Relaxed structures: MgAg2GeTe4

One point defect at a time was put into MgAg2GeTe4: Ge-on-Mg antisite; Mg-on-Ge antisite; Mg-on-Ag antisite. The perfect cell has 32 atoms. Its lattice was held, and the atoms relaxed.

MgAg2GeTe4 (I-42m), relaxed in r2SCAN:
{"group": "I-42m", "cell": {"a": 6.343, "c": 12.727}, "sites": [["Ag", "4d", 0, 0.5, 0.25], ["Ge", "2b", 0, 0, 0.5], ["Mg", "2a", 0, 0, 0], ["Te", "8i", 0.2349, 0.2349, 0.3774]]}

A neutral Ge-on-Mg antisite in MgAg2GeTe4 (I-42m), 32-atom cell, relaxed in r2SCAN:
{"group": "I-4m2", "cell": {"a": 8.971, "c": 25.455}, "sites": [["Ag", "16j", 0.2482, 0.2495, 0.1251], ["Ge", "2a", 0, 0, 0], ["Ge", "4e", 0, 0, 0.2507], ["Ge", "4f", 0, 0.5, 0.0003], ["Mg", "2b", 0, 0, 0.5], ["Mg", "2c", 0, 0.5, 0.25], ["Mg", "2d", 0, 0.5, 0.75], ["Te", "8i", 0, 0.2349, 0.1892], ["Te", "8i", 0, 0.236, 0.6882], ["Te", "8i", 0, 0.2644, 0.4386], ["Te", "8i", 0, 0.2646, 0.9388]]}

A neutral Ge-on-Mg antisite in MgAg2GeTe4 (I-42m), 32-atom cell, relaxed in PBEsol:
{"group": "I-4m2", "cell": {"a": 8.952, "c": 24.852}, "sites": [["Ag", "16j", 0.248, 0.2494, 0.1251], ["Ge", "2a", 0, 0, 0], ["Ge", "4e", 0, 0, 0.2509], ["Ge", "4f", 0, 0.5, 0.0004], ["Mg", "2b", 0, 0, 0.5], ["Mg", "2c", 0, 0.5, 0.25], ["Mg", "2d", 0, 0.5, 0.75], ["Te", "8i", 0, 0.2353, 0.1879], ["Te", "8i", 0, 0.2368, 0.6866], ["Te", "8i", 0, 0.2634, 0.9375], ["Te", "8i", 0, 0.2638, 0.4372]]}

A neutral Mg-on-Ge antisite in MgAg2GeTe4 (I-42m), 32-atom cell, spin-polarized, relaxed in r2SCAN:
{"group": "I-4m2", "cell": {"a": 8.971, "c": 25.455}, "sites": [["Ag", "16j", 0.2409, 0.2494, 0.6254], ["Ge", "2b", 0, 0, 0.5], ["Ge", "2c", 0, 0.5, 0.25], ["Ge", "2d", 0, 0.5, 0.75], ["Mg", "2a", 0, 0, 0], ["Mg", "4e", 0, 0, 0.2418], ["Mg", "4f", 0, 0.5, 0.5049], ["Te", "8i", 0, 0.2365, 0.4389], ["Te", "8i", 0, 0.246, 0.9354], ["Te", "8i", 0, 0.2566, 0.693], ["Te", "8i", 0, 0.2714, 0.1851]]}

A neutral Mg-on-Ge antisite in MgAg2GeTe4 (I-42m), 32-atom cell, spin-polarized, relaxed in PBEsol:
{"group": "I-4m2", "cell": {"a": 8.952, "c": 24.852}, "sites": [["Ag", "16j", 0.2402, 0.2495, 0.6258], ["Ge", "2b", 0, 0, 0.5], ["Ge", "2c", 0, 0.5, 0.25], ["Ge", "2d", 0, 0.5, 0.75], ["Mg", "2a", 0, 0, 0], ["Mg", "4e", 0, 0, 0.24], ["Mg", "4f", 0, 0.5, 0.5041], ["Te", "8i", 0, 0.2365, 0.4374], ["Te", "8i", 0, 0.2462, 0.9343], ["Te", "8i", 0, 0.2546, 0.6924], ["Te", "8i", 0, 0.2721, 0.183]]}

A neutral Mg-on-Ag antisite in MgAg2GeTe4 (I-42m), 32-atom cell, relaxed in r2SCAN:
{"group": "I-4", "cell": {"a": 8.971, "c": 25.455}, "sites": [["Ag", "2a", 0, 0, 0], ["Ag", "2c", 0, 0.5, 0.25], ["Ag", "2d", 0, 0.5, 0.75], ["Ag", "4e", 0, 0, 0.2482], ["Ag", "4f", 0, 0.5, 0.5017], ["Ge", "8g", 0.2462, 0.7471, 0.625], ["Mg", "2b", 0, 0, 0.5], ["Mg", "8g", 0.2461, 0.7511, 0.873], ["Te", "8g", 0.0079, 0.252, 0.4359], ["Te", "8g", 0.0101, 0.249, 0.9363], ["Te", "8g", 0.0119, 0.7513, 0.6874], ["Te", "8g", 0.0167, 0.7481, 0.1861]]}

A neutral Mg-on-Ag antisite in MgAg2GeTe4 (I-42m), 32-atom cell, relaxed in PBEsol:
{"group": "I-4", "cell": {"a": 8.952, "c": 24.852}, "sites": [["Ag", "2a", 0, 0, 0], ["Ag", "2c", 0, 0.5, 0.25], ["Ag", "2d", 0, 0.5, 0.75], ["Ag", "4e", 0, 0, 0.2484], ["Ag", "4f", 0, 0.5, 0.5019], ["Ge", "8g", 0.2465, 0.2531, 0.8751], ["Mg", "2b", 0, 0, 0.5], ["Mg", "8g", 0.2459, 0.7508, 0.8722], ["Te", "8g", 0.0072, 0.2545, 0.4362], ["Te", "8g", 0.0085, 0.2487, 0.9376], ["Te", "8g", 0.013, 0.7511, 0.689], ["Te", "8g", 0.0168, 0.7485, 0.1878]]}
